Relaxed point defects in Ca3IrO6 (R-3)

Each is one defect in a periodic cell, named by the atoms that it adds and removes. Nearby atoms may have rearranged, and its site needn't be the most stable one. Unless it was free, the lattice is the bulk crystal's, which may come from another functional.

One O vacancy (Ca24Ir8O47, net moment 0.2 μB), relaxed in r2SCAN:
79
Lattice="0 0 -10.9122 -9.3631 5.4058 -14.5495 0 10.8116 14.5495" pbc="T T T"
O -7.699 5.125 -20.974
O -8.46 6.839 -19.118
O -8.791 9.355 -17.096
Ca -7.928 7.271 -16.812
Ca -5.577 4.917 -15.983
O -7.829 5.208 -15.761
O -5.311 4.209 -13.796
O -7.76 10.572 -13.788
O -3.054 2.511 -13.748
O -8.37 6.609 -13.399
Ca -6.988 8.426 -13.154
Ir -4.694 2.719 -12.72
Ca -7.05 5.067 -12.277
O -5.65 6.871 -12.027
O -3.715 4.019 -11.672
O -8.83 9.206 -11.736
O -8.344 12.05 -11.666
O -4.087 6.689 -9.757
O -6.205 8.37 -9.774
O -8.765 14.747 -9.816
Ca -8.416 8.793 -9.557
Ca -3.245 4.584 -9.499
Ca -7.878 12.658 -9.512
Ca -0.902 2.278 -9.069
Ca -6.131 6.284 -8.728
Ca -5.508 10.317 -8.686
O -3.074 2.492 -8.396
O -5.258 4.15 -8.433
O -7.764 10.62 -8.439
Ir -4.667 2.715 -7.282
Ir -9.356 10.808 -7.319
O -5.703 6.846 -6.544
O -3.065 7.912 -6.51
O -5.29 9.635 -6.511
O -3.742 3.997 -6.154
O -8.393 12.01 -6.149
Ca -2.326 5.774 -5.878
Ca -6.952 13.788 -5.889
Ir -4.688 8.117 -5.469
Ir -9.304 16.098 -5.292
Ca -7.038 10.463 -5.067
Ca -2.505 2.515 -4.946
O -0.948 4.163 -4.879
O -5.611 12.253 -4.758
O -8.659 14.509 -4.46
O -4.084 6.605 -4.422
O -6.318 8.323 -4.429
O -3.689 9.386 -4.385
O -1.589 5.607 -2.579
O -4.059 12.094 -2.482
O -6.222 13.733 -2.504
Ca -3.836 5.933 -2.245
Ca -3.216 9.964 -2.214
Ca -8.471 14.005 -2.197
Ca -1.477 3.601 -1.47
Ca -0.876 7.494 -1.433
Ca -6.117 11.664 -1.437
O -3.132 7.88 -1.153
O -5.266 9.56 -1.17
O -0.596 1.498 -1.071
Ir -4.667 8.125 -0.012
Ir -9.351 16.199 -0.015
O -1.04 4.205 0.671
O -5.644 12.229 0.748
O -0.599 6.942 0.78
O -3.681 9.384 1.091
Ca -2.315 11.194 1.41
Ir -0.009 5.415 1.801
Ca -2.356 7.803 2.222
O -0.961 9.603 2.438
O -1.611 5.64 2.855
O -4.048 12.034 2.889
O -6.314 13.725 2.852
O -1.537 10.991 4.801
Ca -3.791 11.313 5.072
Ca -1.438 8.967 5.919
O -0.56 6.859 6.104
O -1.006 9.452 8.154
O -1.601 11.241 10.024
